Relaxed surfaces of Ag2S (P212121)

Miller indices refer to the conventional cell with roughly a = 4.3 Å, b = 6.9 Å, c = 7.3 Å. A slab's termination, or an adsorbate's site, needn't be the most stable one. Unless it was free, the lattice is the bulk crystal's, which may come from another functional.

A (111) slab with H added as an adsorbate (Ag24HS12), relaxed in RPBE with the first 23 atoms held:
37
Lattice="8.333 0 0 2.3252 8.4281 0 0 0 24.0078" pbc="T T F"
S 5.781 1.4 4.946
Ag 3.843 2.444 5.995
Ag 6.963 7.933 6.025
Ag 9.787 8.408 6.143
Ag 6.402 2.411 7.249
Ag 1.747 0.913 7.366
S 6.604 6.02 7.48
Ag 8.71 4.828 7.605
S 2.963 7.175 7.584
S 2.34 3.371 7.673
Ag 4.392 4.866 7.66
Ag 6.339 7.894 9.075
Ag 9.335 7.575 9.3
S 6.961 1.815 9.567
Ag 1.195 2.042 9.917
Ag 3.855 7.289 10.353
Ag 4.673 3.188 10.581
Ag 2.065 4.913 10.785
Ag 7.525 4.198 10.993
S 3.375 0.892 11.065
Ag 7.333 7.122 11.667
S 5.153 5.511 11.884
S 9.9 7.262 12.06
Ag 6.189 1.238 12.136
Ag 0.824 0.838 12.518
S 1.401 3.405 12.895
Ag 3.686 3.155 13.774
Ag 7.64 2.878 13.994
Ag 4.811 6.351 14.131
Ag 8.992 5.785 14.151
S 5.575 2.683 15.255
Ag 5.704 0.353 15.868
Ag 6.807 4.683 16.009
S 4.557 7.671 16.17
Ag 2.324 6.864 16.407
S 8.309 6.496 16.576
H 5.17 6.849 17.057
